Relaxed crystal structures

FeCl3 (R-3), relaxed in r2SCAN+rVV10:
{"group": "R-3", "cell": {"a": 6.049, "c": 17.298}, "sites": [["Fe", "6c", 0, 0, 0.3336], ["Cl", "18f", 0.3558, 0.0005, 0.0787]]}

FeCl3 (C2/c), relaxed in r2SCAN+U+rVV10:
{"group": "C2/c", "cell": {"a": 10.903, "b": 5.584, "c": 6.663, "beta": 107.31}, "sites": [["Fe", "4e", 0, 0.1016, 0.25], ["Cl", "4e", 0, 0.4873, 0.25], ["Cl", "8f", 0.1531, 0.0004, 0.5748]]}

Fe5Cl12 (P2/m), relaxed in r2SCAN+U+rVV10:
{"group": "P2/m", "cell": {"a": 6.178, "b": 10.626, "c": 6.133, "beta": 108.94}, "sites": [["Fe", "2j", 0.5, 0.1607, 0], ["Fe", "2i", 0, 0.324, 0], ["Fe", "1e", 0.5, 0.5, 0], ["Cl", "2m", 0.7251, 0, 0.2389], ["Cl", "2n", 0.2442, 0.5, 0.2308], ["Cl", "4o", 0.2622, 0.172, 0.2323], ["Cl", "4o", 0.7402, 0.3274, 0.2402]]}

Fe3Cl7 (P1), relaxed in r2SCAN+U+rVV10:
{"group": "P1", "cell": {"a": 9.438, "b": 9.361, "c": 5.806, "alpha": 89.71, "beta": 90.33, "gamma": 119.69}, "sites": [["Fe", "1a", 0.2801, 0.8599, 0], ["Fe", "1a", 0.4232, 0.2869, -0.0114], ["Fe", "1a", 0.1414, 0.4142, 0.0061], ["Fe", "1a", 0.7323, 0.1411, -0.0043], ["Fe", "1a", 0.5942, 0.7273, -0.0017], ["Fe", "1a", 0.8688, 0.5867, -0.0021], ["Cl", "1a", 0.2566, 0.056, 0.2279], ["Cl", "1a", 0.3914, 0.4722, 0.2341], ["Cl", "1a", 0.5189, 0.9059, 0.2314], ["Cl", "1a", 0.6617, 0.3283, 0.2167], ["Cl", "1a", 0.8072, 0.7507, 0.2392], ["Cl", "1a", 0.9593, 0.2067, 0.2482], ["Cl", "1a", 0.1111, 0.6342, 0.2414], ["Cl", "1a", 0.2106, 0.2507, 0.7536], ["Cl", "1a", 0.3363, 0.671, 0.7776], ["Cl", "1a", 0.4713, 0.0948, 0.7609], ["Cl", "1a", 0.6179, 0.5165, 0.756], ["Cl", "1a", 0.7517, 0.9547, 0.7491], ["Cl", "1a", 0.9132, 0.3936, 0.7644], ["Cl", "1a", 0.0667, 0.8145, 0.7595]]}

FeCl3 (P63/mcm), relaxed in r2SCAN+U+rVV10:
{"group": "P6_3/mcm", "cell": {"a": 6.108, "c": 5.965}, "sites": [["Fe", "2b", 0, 0, 0], ["Cl", "6g", 0.3062, 0, 0.25]]}

Fe5Br2Cl10 (P2/m), relaxed in r2SCAN+U+rVV10:
{"group": "P2/m", "cell": {"a": 6.235, "b": 10.724, "c": 6.214, "beta": 107.88}, "sites": [["Fe", "2j", 0.5, 0.1592, 0], ["Fe", "2i", 0, 0.3171, 0], ["Fe", "1e", 0.5, 0.5, 0], ["Cl", "2m", 0.7191, 0, 0.2348], ["Br", "2n", 0.2417, 0.5, 0.2511], ["Cl", "4o", 0.2594, 0.1687, 0.2292], ["Cl", "4o", 0.7338, 0.3244, 0.2318]]}
